Relaxed point defects in NbN (P-6m2)

Each is one defect in a periodic cell, named by the atoms that it adds and removes. Nearby atoms may have rearranged, and its site needn't be the most stable one. Unless it was free, the lattice is the bulk crystal's, which may come from another functional.

Cu in place of one Nb atom (CuN32Nb31), relaxed in r2SCAN:
64
Lattice="-1.4764 7.6718 -5.753 7.3822 2.5573 -5.753 1.4764 -7.6718 -5.753" pbc="T T T"
Nb 7.381 2.558 -14.464
N 5.913 1.713 -12.954
N 7.375 -0.851 -12.932
N 4.435 -0.848 -12.935
N 2.945 1.699 -12.937
N 4.431 4.261 -12.94
N 5.907 6.829 -12.937
Nb 7.408 -2.57 -11.506
Nb 2.932 -0.016 -11.506
Nb 5.908 0.001 -11.506
Nb 4.422 2.555 -11.506
Nb 7.381 2.558 -11.506
Nb 5.904 5.123 -11.506
N 5.915 -3.415 -10.076
N 7.375 -0.851 -10.08
N 4.435 -0.848 -10.077
N 2.945 1.699 -10.076
N 5.913 1.713 -10.058
N 1.483 4.263 -10.077
N 4.431 4.261 -10.072
N 2.956 6.813 -10.077
N 5.907 6.829 -10.076
N 1.558 -0.899 -10.02
N -0.001 1.796 -10.021
N 4.35 9.332 -10.021
Nb 2.946 -5.108 -8.629
Nb 5.901 -5.123 -8.631
Nb 1.487 -2.552 -8.63
Nb 4.435 -2.561 -8.628
Nb 7.387 -2.549 -8.631
Nb 2.954 -0.011 -8.63
Nb 5.896 0.003 -8.629
Nb 4.425 2.549 -8.628
Nb 1.469 2.564 -8.63
Nb 0.01 5.119 -8.629
Nb 2.959 5.111 -8.631
Nb 5.911 5.123 -8.628
Nb 1.477 7.66 -8.629
Nb 4.42 7.675 -8.63
Nb 7.381 2.558 -8.548
N 1.476 -5.875 -7.238
N 2.96 -3.409 -7.182
N 4.432 -0.859 -7.182
N 1.464 -0.845 -7.199
N -0.004 1.694 -7.201
N 2.948 1.71 -7.179
N 5.826 1.66 -7.238
N 1.476 4.255 -7.182
N 4.438 4.257 -7.183
N 0.081 6.772 -7.239
Nb 2.929 -5.128 -5.753
Nb 1.473 -2.56 -5.753
Nb 4.429 -2.557 -5.753
Nb 2.954 0.005 -5.753
Nb 5.906 0.027 -5.753
Nb 4.453 2.541 -5.753
Nb 1.476 2.555 -5.753
Nb 0.003 5.14 -5.753
Nb 2.958 5.112 -5.753
Cu -1.474 7.671 -5.753
N 1.464 -0.845 -4.307
N -0.004 1.694 -4.305
N 2.948 1.71 -4.327
N 1.476 4.255 -4.324

Cu in place of one N atom (CuN31Nb32, net moment 1.8 μB), relaxed in r2SCAN:
64
Lattice="-1.4764 7.6718 -5.753 7.3822 2.5573 -5.753 1.4764 -7.6718 -5.753" pbc="T T T"
Nb 7.385 2.46 -14.329
N 7.376 -0.833 -12.964
N 2.977 1.698 -12.971
N 5.891 1.693 -12.922
N 4.41 4.258 -12.925
N 5.9 6.839 -12.925
Nb 7.295 -2.507 -11.559
Nb 1.562 2.603 -11.56
Nb 5.909 10.132 -11.56
Nb 2.942 0.007 -11.506
Nb 5.891 0.014 -11.504
Nb 4.444 2.559 -11.504
Nb 5.913 5.11 -11.498
N 5.868 -3.389 -10.068
N 1.476 -0.89 -10.068
N 4.411 -0.842 -10.068
N 7.346 -0.83 -10.068
Cu -0.003 1.707 -10.068
N 2.986 1.724 -10.068
N 5.907 1.707 -10.068
N 1.509 4.281 -10.068
N 4.439 4.269 -10.068
N 2.954 6.818 -10.068
N 5.905 6.807 -10.068
N 4.429 9.34 -10.068
Nb 5.915 -5.11 -8.635
Nb 1.482 -2.571 -8.631
Nb 4.41 -2.551 -8.632
Nb 7.295 -2.507 -8.576
Nb 2.942 0.007 -8.63
Nb 5.891 0.014 -8.632
Nb 1.562 2.603 -8.576
Nb 4.444 2.559 -8.631
Nb 2.96 5.128 -8.631
Nb 5.913 5.11 -8.637
Nb 4.421 7.659 -8.631
N 2.956 -3.391 -7.214
N 1.495 -0.87 -7.164
N 4.422 -0.848 -7.19
N 0.003 1.703 -7.154
N 2.977 1.698 -7.164
N 5.891 1.693 -7.214
N 1.479 4.281 -7.169
N 4.41 4.258 -7.211
N 0.018 6.802 -7.218
N 2.945 6.824 -7.193
Nb 4.436 -2.544 -5.752
Nb 5.897 -0.013 -5.752
Nb 0.005 5.101 -5.751
Nb 2.934 5.12 -5.751
Nb 1.477 -2.567 -5.748
Nb 0.006 0.001 -5.745
Nb 2.956 -0.002 -5.749
Nb 1.479 2.551 -5.745
Nb 4.438 2.562 -5.748
N 1.48 -0.857 -4.315
N 0.006 1.701 -4.315
N 2.959 1.704 -4.315
N 1.475 4.26 -4.315
Nb 1.477 -2.567 -2.882
Nb 0.006 0.001 -2.885
Nb 2.956 -0.002 -2.881
Nb 1.479 2.551 -2.885
N 0.003 1.703 -1.476
